Relaxed point defects in La3BiO7 (Cmcm)

Each is one defect in a periodic cell, named by the atoms that it adds and removes. Nearby atoms may have rearranged, and its site needn't be the most stable one. Unless it was free, the lattice is the bulk crystal's, which may come from another functional.

One La vacancy (Bi6La17O42, charge -3), loosely relaxed in r2SCAN:
65
Lattice="3.9279 -5.6015 -7.9964 3.9279 5.6015 -7.9964 7.8558 0 7.9964" pbc="T T T"
La 7.821 -0.027 -12.014
La 5.994 -3.032 -9.963
O 7.84 -1.554 -9.978
O 11.752 0.77 -9.99
O 7.866 1.402 -9.995
La 5.782 2.658 -10.02
O 6.663 4.05 -8.334
O 5.477 -1.403 -8.228
O 10.039 -1.361 -8.17
Bi 3.93 -0.004 -8
La 7.844 -0.009 -7.999
Bi 11.66 -0.01 -7.987
O 10.038 1.345 -7.821
O 5.477 1.406 -7.789
O 6.657 -4.053 -7.686
La 5.995 3.036 -6.064
La 5.774 -2.667 -5.994
La 9.921 -2.676 -5.996
O 7.865 -1.423 -5.961
O 3.953 -0.765 -6.008
O 11.723 -0.804 -5.984
O 7.839 1.544 -5.983
La 9.726 2.939 -6.005
O 3.932 3.94 -5.683
O 3.927 -3.904 -5.617
O 6.34 -4.19 -4.208
O 9.421 -4.231 -4.221
O 2.385 1.391 -4.245
O 5.544 1.402 -4.246
O 10.176 1.351 -4.23
O 13.287 1.362 -4.222
Bi 3.965 0.031 -4.021
La 7.851 -0.003 -3.999
Bi 11.75 -0.039 -3.979
Bi 7.858 5.598 -4
O 2.427 -1.37 -3.78
O 5.535 -1.361 -3.77
O 10.168 -1.408 -3.756
O 13.329 -1.4 -3.755
O 6.295 4.224 -3.779
O 9.375 4.181 -3.794
O 11.79 3.896 -2.384
O 11.784 -3.95 -2.318
La 5.99 -2.949 -1.996
O 7.875 -1.554 -2.02
O 3.991 0.797 -2.016
O 11.761 0.759 -1.993
O 7.852 1.415 -2.038
La 5.797 2.666 -2.005
La 9.941 2.663 -2.007
La 9.724 -3.04 -1.933
O 9.059 4.045 -0.315
O 5.676 -1.354 -0.18
O 10.238 -1.413 -0.209
Bi 4.056 0.002 -0.013
La 7.873 -0.004 -0.002
O 5.678 1.351 0.168
O 10.238 1.397 0.229
O 9.052 -4.059 0.333
La 9.933 -2.67 2.019
O 7.851 -1.412 1.996
O 3.965 -0.778 1.99
O 7.877 1.543 1.975
La 9.719 3.026 1.963
La 7.891 0.019 4.013

One Bi vacancy (Bi5La18O42, charge -5), loosely relaxed in r2SCAN:
65
Lattice="3.9279 -5.6015 -7.9964 3.9279 5.6015 -7.9964 7.8558 0 7.9964" pbc="T T T"
La 7.846 0 -12.075
O 7.92 -1.515 -10.168
O 7.9 1.428 -10.155
O 11.775 0.791 -9.981
La 5.747 2.554 -9.969
La 6.025 -2.88 -9.928
O 10.315 -1.448 -8.244
O 6.226 4.266 -8.247
O 5.991 -1.52 -8.125
La 7.683 -0.003 -8.026
Bi 11.817 -0.002 -7.971
O 5.989 1.51 -7.919
O 6.231 -4.27 -7.766
O 10.314 1.445 -7.744
La 5.751 -2.543 -6.068
La 6.009 2.862 -6.122
O 3.923 4.112 -6.051
O 3.952 -4.097 -6.043
La 9.932 -2.619 -5.956
O 11.776 -0.793 -5.971
La 9.708 2.976 -5.967
O 7.903 -1.435 -5.908
O 3.92 -0.938 -5.922
O 7.893 1.527 -5.897
O 6.296 -4.216 -4.253
O 13.427 1.344 -4.309
O 5.465 1.385 -4.261
O 10.193 1.366 -4.289
O 9.384 -4.192 -4.203
O 2.365 1.395 -4.24
Bi 3.902 -0.038 -4.063
La 7.852 0.002 -3.997
Bi 11.806 0.039 -3.933
O 13.341 -1.396 -3.755
O 6.323 4.193 -3.793
O 5.514 -1.367 -3.707
O 10.242 -1.385 -3.735
O 2.279 -1.343 -3.687
O 9.41 4.214 -3.742
O 7.815 -1.527 -2.101
O 11.787 0.936 -2.073
O 7.806 1.437 -2.084
La 6.002 -2.975 -2.029
O 3.932 0.793 -2.025
La 5.775 2.619 -2.039
O 11.757 4.098 -1.953
O 11.788 -4.11 -1.947
La 9.699 -2.863 -1.875
La 9.961 2.543 -1.928
O 5.395 -1.444 -0.251
O 9.477 4.268 -0.23
O 9.719 -1.512 -0.078
La 11.782 -5.6 -0.001
Bi 3.891 0.002 -0.025
La 8.025 0.001 0.031
O 9.717 1.52 0.13
O 9.485 -4.268 0.25
O 5.392 1.449 0.248
La 9.684 2.882 1.935
La 9.959 -2.557 1.972
O 3.932 -0.792 1.985
O 7.809 -1.428 2.161
O 7.79 1.515 2.171
Bi 3.926 0 3.998
La 7.861 0.001 4.081

One Bi vacancy (Bi5La18O42, charge -4, atomic moments summing to 0.9 μB), loosely relaxed in r2SCAN:
65
Lattice="3.9279 -5.6015 -7.9964 3.9279 5.6015 -7.9964 7.8558 0 7.9964" pbc="T T T"
La 7.847 0.003 -12.061
O 7.911 -1.517 -10.137
O 7.893 1.429 -10.13
La 6.019 -2.892 -9.952
O 11.785 0.788 -9.982
La 5.743 2.564 -9.982
O 10.311 -1.442 -8.242
O 6.226 4.248 -8.231
O 5.951 -1.479 -8.128
La 7.728 -0.002 -8.019
Bi 11.818 -0.002 -7.973
O 5.949 1.469 -7.91
O 6.234 -4.249 -7.778
O 10.312 1.441 -7.744
La 5.999 2.875 -6.088
O 3.95 -4.103 -6.037
La 5.75 -2.558 -6.043
La 9.93 -2.617 -5.963
O 11.786 -0.788 -5.97
La 9.707 2.979 -5.975
O 3.921 4.112 -6.038
O 7.896 -1.435 -5.922
O 3.925 -0.945 -5.924
O 7.884 1.526 -5.919
O 13.429 1.345 -4.298
O 5.469 1.38 -4.255
O 10.187 1.37 -4.288
O 6.288 -4.222 -4.242
O 9.384 -4.184 -4.202
O 2.367 1.395 -4.236
Bi 3.907 -0.044 -4.061
Bi 7.854 -5.601 -3.998
La 7.855 0 -3.998
Bi 11.802 0.043 -3.934
O 13.341 -1.397 -3.757
O 6.323 4.184 -3.796
O 9.417 4.221 -3.755
O 5.522 -1.371 -3.709
O 10.24 -1.381 -3.742
O 2.278 -1.344 -3.696
O 7.824 -1.525 -2.078
O 11.784 0.942 -2.071
O 7.813 1.436 -2.074
O 11.79 -4.108 -1.958
La 6.003 -2.979 -2.021
O 3.922 0.787 -2.026
La 5.776 2.617 -2.033
La 9.96 2.557 -1.956
O 11.759 4.102 -1.958
La 9.708 -2.876 -1.909
O 5.395 -1.44 -0.252
O 9.473 4.247 -0.219
O 9.761 -1.466 -0.086
La 11.782 -5.601 -0.001
Bi 3.889 0.002 -0.023
La 7.976 0.001 0.025
O 9.76 1.475 0.132
O 9.484 -4.249 0.235
O 5.395 1.444 0.246
La 9.963 -2.566 1.987
O 3.921 -0.789 1.986
La 9.692 2.892 1.958
O 7.814 -1.428 2.137
O 7.797 1.519 2.142
La 7.859 -0.002 4.068

One interstitial O atom (Bi6La18O43, charge -2), loosely relaxed in r2SCAN:
67
Lattice="3.9279 -5.6015 -7.9964 3.9279 5.6015 -7.9964 7.8558 0 7.9964" pbc="T T T"
La 7.895 0.021 -11.972
La 6.009 -2.968 -10.026
O 7.857 -1.502 -10.009
O 11.773 0.801 -10.041
O 7.817 1.464 -9.958
La 5.779 2.678 -9.973
O 5.51 -1.384 -8.215
O 10.192 -1.385 -8.219
O 6.285 4.262 -8.199
O 6.098 -4.237 -7.96
Bi 3.942 0.001 -7.99
La 7.845 0.01 -7.984
Bi 11.759 0.004 -8.042
O 5.516 1.393 -7.8
O 10.185 1.391 -7.801
O 7.855 -4.228 -6.001
O 3.936 -4.086 -5.999
La 5.883 -2.754 -5.994
La 9.824 -2.755 -6.012
O 7.854 -1.35 -5.999
O 3.935 -0.75 -5.982
O 11.774 -0.751 -6.022
O 7.854 1.485 -6.001
La 5.988 2.934 -6.004
La 9.719 2.937 -6.002
O 3.91 4.171 -5.999
O 7.851 4.463 -6.003
Bi 7.849 -5.496 -4.177
O 2.39 1.405 -4.243
O 5.524 1.392 -4.203
O 10.194 1.395 -4.206
O 13.313 1.424 -4.221
O 6.088 -4.224 -4.028
O 9.613 -4.239 -4.043
Bi 3.949 0.005 -3.961
La 7.864 0.012 -4.013
Bi 11.767 0.002 -4.015
O 2.397 -1.402 -3.764
O 5.521 -1.382 -3.787
O 10.196 -1.383 -3.791
O 13.319 -1.393 -3.795
O 6.273 4.279 -3.825
O 9.417 4.259 -3.805
O 11.782 -4.145 -2.005
La 9.698 -2.968 -1.978
La 5.977 -2.925 -1.963
O 7.852 -1.503 -1.995
O 3.935 0.801 -1.965
O 11.782 0.789 -2.003
O 7.894 1.466 -2.042
La 5.804 2.673 -2.044
La 9.932 2.679 -2.033
O 11.783 4.113 -2.006
O 10.238 -1.388 -0.211
O 5.501 -1.325 -0.184
O 9.389 4.203 -0.243
La 0.051 0.023 -0.015
La 7.812 0.021 -0.031
O 5.688 1.378 0.02
O 9.387 -4.194 0.234
Bi 3.93 0.106 0.17
O 10.252 1.425 0.215
La 9.963 -2.617 2.006
O 7.872 -1.432 1.991
O 7.846 1.516 1.986
La 9.674 2.989 1.985
La 7.8 0.021 4.002

One interstitial O atom (Bi6La18O43, charge -3, atomic moments summing to 0.9 μB), loosely relaxed in r2SCAN:
67
Lattice="3.9279 -5.6015 -7.9964 3.9279 5.6015 -7.9964 7.8558 0 7.9964" pbc="T T T"
La 7.919 0.017 -11.964
La 6.004 -2.975 -10.018
O 7.848 -1.505 -9.992
O 11.777 0.814 -10.019
La 5.777 2.681 -9.963
O 7.811 1.465 -9.936
O 5.511 -1.378 -8.218
O 10.173 -1.369 -8.219
O 6.228 4.239 -8.194
O 6.038 -4.219 -7.963
Bi 3.944 0.001 -7.99
La 7.851 0.006 -7.974
Bi 11.757 0.013 -8.035
O 5.518 1.386 -7.793
O 10.177 1.396 -7.79
O 7.855 -4.22 -6.003
O 3.927 -4.085 -5.988
La 5.881 -2.769 -5.987
La 9.827 -2.77 -6.016
O 7.854 -1.356 -6
O 3.933 -0.757 -5.985
O 11.775 -0.755 -6.019
O 7.856 1.489 -6.004
La 5.984 2.948 -6.003
La 9.72 2.954 -6.003
O 3.899 4.169 -5.99
O 7.848 4.459 -6.002
O 2.388 1.414 -4.255
Bi 7.847 -5.496 -4.173
O 5.543 1.386 -4.214
O 10.198 1.395 -4.213
O 13.307 1.423 -4.225
O 6.031 -4.205 -4.016
O 9.677 -4.222 -4.043
Bi 3.951 0.013 -3.969
La 7.86 0.009 -4.03
Bi 11.765 0.002 -4.014
O 2.404 -1.406 -3.758
O 5.524 -1.375 -3.784
O 10.187 -1.37 -3.786
O 13.305 -1.402 -3.787
O 9.471 4.236 -3.81
O 6.214 4.259 -3.827
O 7.899 1.465 -2.067
O 11.781 -4.15 -2.004
La 9.703 -2.974 -1.989
La 5.978 -2.926 -1.962
O 7.857 -1.502 -2.01
O 3.934 0.818 -1.986
O 11.784 0.791 -2.004
La 5.805 2.676 -2.044
La 9.935 2.68 -2.042
O 11.781 4.114 -2.004
O 10.246 -1.392 -0.22
O 5.551 -1.347 -0.181
O 9.368 4.186 -0.248
La 0.068 0.02 -0.007
La 7.792 0.018 -0.038
O 5.754 1.393 0.01
O 9.406 -4.196 0.242
Bi 3.931 0.106 0.165
O 10.265 1.429 0.217
La 9.961 -2.618 2.007
O 7.883 -1.435 1.983
O 7.858 1.516 1.98
La 9.675 2.99 1.982
La 7.784 0.018 3.996

One interstitial La atom (Bi6La19O42, charge +3), loosely relaxed in r2SCAN:
67
Lattice="3.9279 -5.6015 -7.9964 3.9279 5.6015 -7.9964 7.8558 0 7.9964" pbc="T T T"
La 7.369 -0.119 -11.697
O 7.792 -1.54 -9.978
O 11.795 0.813 -9.969
O 7.806 1.44 -10.012
La 5.77 2.732 -9.952
La 5.948 -3.031 -9.874
O 10.137 -1.365 -8.217
O 5.447 -1.345 -8.225
O 6.291 4.386 -8.106
La 7.959 0.033 -7.996
Bi 11.695 0.004 -7.97
O 5.482 1.395 -7.829
O 10.156 1.404 -7.819
O 6.652 -4.011 -7.595
La 5.667 -5.463 -5.992
O 4.062 -3.933 -6.002
La 9.879 -2.705 -6.013
La 5.801 -2.232 -5.991
O 7.918 -1.336 -6.002
O 11.771 -0.832 -5.996
O 3.869 -0.635 -5.999
O 7.865 1.516 -6.021
La 5.968 2.652 -5.998
La 9.741 2.982 -6.019
O 3.873 4.199 -5.982
O 6.646 -4.012 -4.376
O 10.17 1.379 -4.254
O 2.319 1.429 -4.16
O 5.485 1.379 -4.178
O 13.312 1.367 -4.216
O 9.625 -4.242 -4.14
Bi 3.868 0.038 -3.971
Bi 11.712 -0.006 -4.012
La 7.929 -0.005 -3.946
O 6.296 4.379 -3.893
O 2.333 -1.372 -3.767
O 10.148 -1.376 -3.8
O 5.43 -1.346 -3.751
O 9.49 4.166 -3.784
O 13.227 -1.442 -3.674
La 6.014 -2.971 -2.085
La 9.705 -2.892 -2.002
O 7.843 -1.507 -2.021
O 11.775 0.811 -2.03
O 3.907 0.851 -1.997
O 7.845 1.454 -2.045
La 9.909 2.563 -2.046
La 5.816 2.693 -2.035
O 11.729 4.074 -1.996
O 11.74 -4.206 -1.947
O 5.545 -1.45 -0.273
O 9.292 4.182 -0.309
La 11.306 5.478 -0.258
O 10.198 -1.381 -0.211
Bi 4.124 0.028 -0.079
La 7.875 0.007 -0.023
Bi 11.736 0.031 -0.049
O 5.705 1.366 0.1
O 10.194 1.421 0.194
O 9.368 -4.243 0.265
La 9.942 -2.613 2.007
O 7.883 -1.44 1.98
O 4.101 -0.668 1.991
O 7.861 1.508 1.995
La 9.667 2.914 2.011
La 7.89 0.028 3.931
Bi 4.12 0.027 4.079

One interstitial Bi atom (Bi7La18O42, charge +5), loosely relaxed in r2SCAN:
67
Lattice="3.9279 -5.6015 -7.9964 3.9279 5.6015 -7.9964 7.8558 0 7.9964" pbc="T T T"
La 7.444 -0.091 -11.69
O 7.814 -1.54 -9.95
O 11.749 0.823 -9.99
O 7.812 1.458 -9.993
La 5.755 2.71 -9.974
La 5.931 -2.988 -9.913
O 5.431 -1.382 -8.217
O 10.173 -1.367 -8.223
La 7.988 0.032 -7.989
Bi 11.73 0.005 -7.962
O 5.507 1.374 -7.855
O 6.133 4.526 -7.942
O 10.184 1.398 -7.81
O 6.6 -4.099 -7.447
Bi 5.753 -5.461 -5.996
O 4.142 -4.126 -6.011
La 9.918 -2.668 -6.006
La 5.807 -2.198 -5.983
O 7.911 -1.358 -5.989
O 11.809 -0.824 -5.995
O 3.877 -0.632 -5.998
O 7.887 1.515 -6.005
La 5.959 2.587 -5.99
La 9.762 2.94 -6.009
O 4.082 4.338 -5.989
O 6.57 -4.113 -4.511
O 9.594 -4.256 -4.178
O 2.35 1.449 -4.182
O 10.192 1.376 -4.249
O 13.342 1.388 -4.207
O 5.496 1.36 -4.123
O 6.148 4.505 -4.054
Bi 3.867 0.029 -3.965
Bi 11.741 -0.003 -4.017
La 7.962 0.004 -3.934
O 2.327 -1.367 -3.769
O 10.177 -1.376 -3.796
O 9.4 4.108 -3.81
O 5.402 -1.379 -3.74
O 13.287 -1.426 -3.709
La 5.996 -2.96 -2.056
O 11.756 -4.189 -1.99
La 9.716 -2.884 -2.005
O 7.834 -1.507 -2.009
O 11.795 0.808 -2.036
O 3.842 0.858 -1.971
O 7.845 1.459 -2.024
La 9.914 2.562 -2.037
La 5.817 2.686 -2.015
O 11.74 4.084 -2.048
O 9.338 4.198 -0.299
La 11.362 5.508 -0.296
O 5.46 -1.5 -0.237
O 10.192 -1.374 -0.205
Bi 4.119 0.028 -0.093
Bi 11.745 0.022 -0.059
La 7.927 0.012 -0.027
O 5.681 1.359 0.115
O 9.391 -4.222 0.243
O 10.227 1.435 0.196
La 9.943 -2.621 2.002
O 7.932 -1.457 1.983
O 3.915 -0.634 1.996
O 7.918 1.556 1.985
La 9.69 2.93 1.995
La 7.934 0.034 3.934
Bi 4.118 0.021 4.1

One interstitial Bi atom (Bi7La18O42, charge +3), loosely relaxed in r2SCAN:
67
Lattice="3.9279 -5.6015 -7.9964 3.9279 5.6015 -7.9964 7.8558 0 7.9964" pbc="T T T"
La 7.395 -0.168 -11.746
O 7.785 -1.563 -9.98
O 11.784 0.804 -9.983
O 7.824 1.406 -10.03
La 5.778 2.69 -9.969
La 5.938 -3.039 -9.88
O 5.443 -1.362 -8.216
O 10.131 -1.386 -8.213
O 6.371 4.308 -8.168
La 7.952 0.035 -7.995
Bi 11.696 -0.019 -7.976
O 5.467 1.394 -7.816
O 10.153 1.378 -7.828
O 6.62 -4.083 -7.548
Bi 5.743 -5.36 -5.989
O 4.087 -3.998 -6
La 9.881 -2.719 -6.01
La 5.791 -2.204 -5.987
O 7.904 -1.357 -6.005
O 11.765 -0.851 -6.001
O 3.853 -0.653 -5.996
O 7.851 1.529 -6.024
La 5.963 2.733 -6.002
La 9.751 2.945 -6.019
O 3.82 4.192 -5.975
O 6.624 -4.078 -4.437
O 10.163 1.349 -4.248
O 13.317 1.332 -4.231
O 5.455 1.387 -4.196
O 9.606 -4.256 -4.133
O 2.297 1.41 -4.147
Bi 3.86 0.035 -3.969
La 7.929 -0.005 -3.96
Bi 11.712 -0.034 -4.018
O 2.335 -1.391 -3.775
O 10.149 -1.402 -3.803
O 9.55 4.149 -3.791
O 6.366 4.318 -3.834
O 13.228 -1.468 -3.674
O 5.423 -1.356 -3.748
La 6.011 -2.986 -2.08
La 9.707 -2.913 -1.994
O 7.844 -1.532 -2.047
O 3.899 0.839 -1.982
O 11.776 0.784 -2.034
O 7.847 1.428 -2.038
La 9.917 2.548 -2.042
La 5.812 2.672 -2.03
O 11.745 4.044 -1.971
O 11.744 -4.228 -1.931
O 5.603 -1.47 -0.267
O 9.29 4.164 -0.317
O 10.203 -1.398 -0.206
La 11.325 5.444 -0.221
Bi 4.142 -0.031 -0.083
La 7.88 -0.022 -0.018
Bi 11.734 0.025 -0.044
O 5.684 1.344 0.106
O 10.179 1.4 0.191
O 9.37 -4.266 0.264
La 9.943 -2.64 2.006
O 7.909 -1.476 1.989
O 4.129 -0.685 1.994
O 7.846 1.475 1.997
La 9.656 2.895 2.01
La 7.892 0.002 3.947
Bi 4.143 -0.029 4.086

One interstitial Bi atom (Bi7La18O42, charge +4, atomic moments summing to 0.9 μB), relaxed in r2SCAN:
67
Lattice="3.9279 -5.6015 -7.9964 3.9279 5.6015 -7.9964 7.8558 0 7.9964" pbc="T T T"
La 7.424 -0.132 -11.703
O 7.791 -1.561 -9.957
O 11.774 0.807 -9.986
O 7.818 1.424 -10.005
La 5.77 2.699 -9.963
La 5.933 -3.029 -9.891
O 5.441 -1.376 -8.214
O 10.149 -1.388 -8.214
O 6.285 4.368 -8.117
La 7.969 0.024 -7.992
Bi 11.714 -0.019 -7.972
O 5.479 1.383 -7.821
O 10.172 1.377 -7.818
O 6.581 -4.124 -7.51
Bi 5.724 -5.415 -5.988
O 4.086 -4.043 -6.003
La 9.897 -2.701 -6.009
La 5.789 -2.207 -5.984
O 7.904 -1.373 -5.998
O 11.793 -0.849 -5.999
O 3.856 -0.655 -5.997
O 7.877 1.504 -6.014
La 5.991 2.677 -5.997
La 9.762 2.934 -6.016
O 3.924 4.235 -5.983
O 6.581 -4.121 -4.466
O 10.182 1.352 -4.252
O 9.583 -4.267 -4.165
O 13.333 1.346 -4.219
O 2.316 1.421 -4.161
O 5.468 1.372 -4.177
Bi 3.863 0.027 -3.967
Bi 11.729 -0.029 -4.018
La 7.945 -0.009 -3.948
O 6.288 4.368 -3.878
O 2.328 -1.385 -3.772
O 10.162 -1.398 -3.803
O 9.51 4.13 -3.811
O 13.261 -1.457 -3.689
O 5.414 -1.373 -3.743
La 6.002 -2.986 -2.066
O 11.744 -4.216 -1.965
La 9.709 -2.908 -2.005
O 7.838 -1.528 -2.03
O 3.881 0.843 -1.978
O 11.787 0.786 -2.034
O 7.842 1.434 -2.034
La 9.914 2.543 -2.045
La 5.81 2.67 -2.027
O 11.739 4.057 -2.011
O 9.317 4.171 -0.312
La 11.346 5.475 -0.265
O 5.56 -1.489 -0.247
O 10.198 -1.396 -0.211
Bi 4.123 -0.031 -0.095
La 7.899 -0.019 -0.032
Bi 11.739 0.016 -0.049
O 5.665 1.334 0.127
O 9.382 -4.255 0.25
O 10.198 1.408 0.189
La 9.936 -2.637 2.003
O 7.914 -1.466 1.984
O 3.984 -0.693 1.995
O 7.89 1.515 1.99
La 9.673 2.896 2.001
La 7.908 0.003 3.948
Bi 4.126 -0.032 4.1

O in place of one La atom (Bi6La17O43, charge -1), loosely relaxed in r2SCAN:
66
Lattice="3.9279 -5.6015 -7.9964 3.9279 5.6015 -7.9964 7.8558 0 7.9964" pbc="T T T"
O 7.52 0.016 -14.808
Bi 11.73 -0.004 -11.991
La 7.799 -0.082 -11.767
O 7.835 -1.556 -9.978
O 11.715 0.77 -9.986
O 7.846 1.388 -9.981
La 5.757 2.693 -9.996
La 5.986 -3.073 -9.939
O 6.717 4.008 -8.305
O 5.489 -1.423 -8.212
O 9.998 -1.357 -8.142
Bi 3.935 -0.022 -7.988
Bi 11.631 -0.008 -7.979
La 7.837 0.002 -7.938
O 10.006 1.342 -7.808
O 6.7 -4.04 -7.655
O 5.47 1.402 -7.746
La 6.065 2.985 -6.059
O 3.946 -4.383 -6.038
La 5.812 -2.673 -5.998
La 9.896 -2.677 -5.988
O 7.793 -1.459 -5.95
O 3.957 -0.845 -6.006
O 11.733 -0.819 -5.976
O 7.846 1.56 -5.971
La 9.762 2.942 -5.985
O 3.993 4.412 -6.043
O 5.527 1.424 -4.25
O 2.475 1.459 -4.283
O 6.241 -4.194 -4.191
O 9.361 -4.227 -4.228
O 10.233 1.359 -4.23
O 13.381 1.358 -4.209
Bi 3.975 0.021 -4.029
La 7.884 -0.031 -3.964
Bi 11.793 -0.04 -3.975
O 2.431 -1.381 -3.801
O 5.532 -1.383 -3.785
O 13.399 -1.408 -3.777
O 6.21 4.219 -3.792
O 9.329 4.184 -3.777
O 10.196 -1.404 -3.747
O 11.78 3.921 -2.385
O 11.783 -3.939 -2.345
La 5.99 -2.927 -1.967
O 7.876 -1.542 -2.025
O 11.798 0.748 -1.984
O 3.992 0.769 -2.009
O 7.863 1.398 -2.042
La 5.823 2.637 -1.972
La 9.947 2.667 -2.008
La 9.714 -3.045 -1.939
O 8.996 4.012 -0.309
O 10.227 -1.42 -0.195
O 5.716 -1.35 -0.141
Bi 4.077 -0.008 0.004
La 7.89 -0.008 -0.019
O 5.699 1.342 0.175
O 10.26 1.403 0.242
O 8.982 -4.013 0.355
La 9.661 3.007 1.936
La 9.882 -2.649 2.014
O 7.915 -1.429 2.01
O 3.949 -0.8 2.005
O 7.89 1.58 1.986
La 7.842 0.018 4.026

O in place of one La atom (Bi6La17O43, charge -3), loosely relaxed in r2SCAN:
66
Lattice="3.9279 -5.6015 -7.9964 3.9279 5.6015 -7.9964 7.8558 0 7.9964" pbc="T T T"
La 7.804 0.026 -12.003
La 5.99 -3.008 -9.994
O 7.832 -1.515 -9.966
O 11.75 0.795 -10.01
O 7.861 1.424 -10.033
La 5.769 2.68 -10.04
O 6.697 4.057 -8.37
O 5.465 -1.383 -8.254
O 10.03 -1.34 -8.193
La 7.841 0.004 -8.028
Bi 11.649 0.014 -8.009
O 5.472 1.43 -7.804
O 10.024 1.367 -7.848
O 6.658 -4.032 -7.707
O 3.914 4.428 -6.173
La 6.05 3.031 -6.095
La 5.766 -2.645 -6.017
La 9.891 -2.646 -6.018
O 7.853 -1.387 -5.986
O 11.699 -0.786 -6.006
O 3.947 -0.734 -6.029
O 7.846 1.59 -6.008
La 9.747 2.968 -6.024
O 3.923 -3.847 -5.604
O 3.934 3.371 -5.095
O 10.175 1.376 -4.25
O 6.35 -4.159 -4.229
O 9.427 -4.209 -4.239
O 2.309 1.339 -4.24
O 5.596 1.364 -4.247
O 13.284 1.378 -4.234
Bi 7.863 -5.58 -4.023
Bi 3.96 0.048 -4.039
La 7.84 0.019 -4.011
Bi 11.738 -0.02 -3.996
O 2.446 -1.381 -3.789
O 5.524 -1.357 -3.79
O 10.162 -1.393 -3.774
O 13.315 -1.377 -3.784
O 9.374 4.201 -3.814
O 6.3 4.256 -3.809
O 11.789 3.927 -2.4
O 11.777 -3.927 -2.322
O 7.851 1.452 -2.059
La 9.72 -3.019 -1.952
La 5.989 -2.919 -2.023
O 7.872 -1.521 -2.044
O 3.986 0.828 -2.04
O 11.748 0.781 -2.009
La 5.785 2.693 -2.04
La 9.943 2.693 -2.027
O 9.039 4.064 -0.34
O 10.225 -1.386 -0.227
O 5.69 -1.327 -0.2
Bi 4.063 0.027 -0.037
La 7.861 0.029 -0.036
Bi 11.778 0.017 -0.023
O 5.674 1.384 0.138
O 10.229 1.42 0.21
O 9.027 -4.025 0.325
O 7.858 1.584 1.943
La 9.662 3.017 1.934
La 9.931 -2.641 2.008
O 7.853 -1.374 1.971
O 3.981 -0.755 1.964
La 7.887 0.035 4

O in place of one La atom (Bi6La17O43, charge -5), loosely relaxed in r2SCAN:
66
Lattice="3.9279 -5.6015 -7.9964 3.9279 5.6015 -7.9964 7.8558 0 7.9964" pbc="T T T"
O 5.943 -1.479 -11.853
La 7.844 -0.053 -11.9
La 6.053 -2.944 -9.955
La 5.784 2.658 -10.014
O 7.967 -1.515 -9.863
O 11.898 0.769 -9.948
O 7.843 1.435 -9.941
O 5.394 -1.083 -8.701
O 10.533 -1.583 -8.3
O 6.33 4.163 -8.229
O 6.349 -4.304 -7.851
La 7.651 -0.007 -7.918
Bi 11.839 -0.01 -7.935
O 10.166 1.284 -7.774
O 5.513 1.428 -7.653
O 4.118 -3.354 -7.143
O 8.02 -1.291 -6.085
O 3.963 -4.274 -5.989
La 9.897 -2.621 -5.992
O 11.802 -0.841 -5.973
O 3.77 -0.566 -6.011
O 7.864 1.556 -5.967
La 9.757 2.891 -5.952
La 6.056 3.022 -5.976
O 4.007 4.134 -6.041
O 5.429 1.5 -4.259
O 9.446 -4.245 -4.227
O 2.316 1.341 -4.151
O 10.148 1.432 -4.17
La 7.919 -0.1 -4.05
O 13.546 1.425 -4.148
Bi 7.853 -5.586 -3.977
O 6.232 -4.322 -4.047
Bi 3.969 0.023 -3.999
O 9.875 -1.484 -3.833
O 2.428 -1.393 -3.754
Bi 11.83 -0.04 -3.839
O 9.431 4.227 -3.789
O 6.378 4.126 -3.732
O 5.531 -1.239 -3.552
O 11.802 -4.101 -2.111
O 11.815 4.167 -2.066
La 6.001 -2.998 -2.019
La 9.713 -2.931 -1.98
O 3.99 0.818 -2.007
O 7.897 1.386 -1.993
La 5.83 2.577 -1.994
La 9.901 2.721 -1.989
O 7.83 -1.575 -1.855
O 11.722 1.176 -1.847
O 10.168 -1.26 -0.28
O 5.473 -1.452 -0.184
O 9.616 4.337 -0.172
La 0.116 0.031 -0.038
Bi 3.971 -0.006 0.001
La 7.911 0.003 0.021
Bi 11.738 0.119 0.001
O 5.605 1.33 0.216
O 9.329 -4.109 0.31
O 10.105 1.446 0.253
La 10.093 -2.605 2.039
O 7.916 -1.459 2.004
O 3.978 -0.781 2.021
O 7.877 1.533 2.061
La 9.755 3.01 2.059
La 7.903 0.042 3.971

O in place of one La atom (Bi6La17O43, charge -2, atomic moments summing to 0.9 μB), loosely relaxed in r2SCAN:
66
Lattice="3.9279 -5.6015 -7.9964 3.9279 5.6015 -7.9964 7.8558 0 7.9964" pbc="T T T"
La 7.786 0.009 -12.012
La 6.008 -3 -9.991
O 7.811 -1.526 -9.981
O 11.737 0.809 -10.014
O 7.845 1.401 -10.038
La 5.78 2.677 -10.041
O 6.723 4.043 -8.375
O 5.473 -1.381 -8.251
O 10.003 -1.331 -8.205
La 7.827 0.026 -7.996
Bi 11.633 0.017 -8.013
O 10.008 1.373 -7.85
O 5.48 1.429 -7.803
O 6.673 -4.025 -7.709
O 3.914 4.421 -6.182
La 6.045 3.038 -6.092
La 5.78 -2.633 -6.02
La 9.889 -2.646 -6.025
O 7.846 -1.388 -5.986
O 11.69 -0.787 -6.009
O 3.95 -0.735 -6.03
O 7.849 1.584 -6.003
La 9.748 2.969 -6.023
O 3.916 -3.843 -5.593
O 3.925 3.377 -5.097
O 10.171 1.378 -4.251
O 6.33 -4.173 -4.243
O 9.431 -4.204 -4.227
O 2.302 1.343 -4.228
O 5.6 1.367 -4.249
O 13.293 1.372 -4.244
Bi 7.862 -5.581 -4.021
Bi 3.962 0.048 -4.039
La 7.856 0.031 -4.033
Bi 11.736 -0.015 -3.999
O 2.436 -1.373 -3.792
O 5.531 -1.354 -3.781
O 10.157 -1.39 -3.773
O 13.313 -1.377 -3.783
O 9.383 4.207 -3.812
O 6.301 4.251 -3.797
O 11.795 3.929 -2.402
O 11.777 -3.887 -2.282
La 9.704 -3.008 -1.955
La 5.956 -2.938 -2.024
O 7.882 -1.549 -2.045
O 3.995 0.836 -2.042
O 11.752 0.786 -2.01
O 7.862 1.418 -2.049
La 5.815 2.672 -2.04
La 9.932 2.689 -2.027
O 9.007 4.054 -0.353
O 10.219 -1.379 -0.231
O 5.715 -1.319 -0.206
Bi 4.073 0.025 -0.041
La 7.881 0.038 -0.01
Bi 11.781 0.021 -0.024
O 5.689 1.384 0.134
O 10.229 1.424 0.21
O 9.017 -4.022 0.316
La 9.659 3.023 1.926
La 9.928 -2.64 1.998
O 7.875 -1.387 1.998
O 3.989 -0.757 1.964
O 7.858 1.569 1.956
La 7.905 0.039 3.979
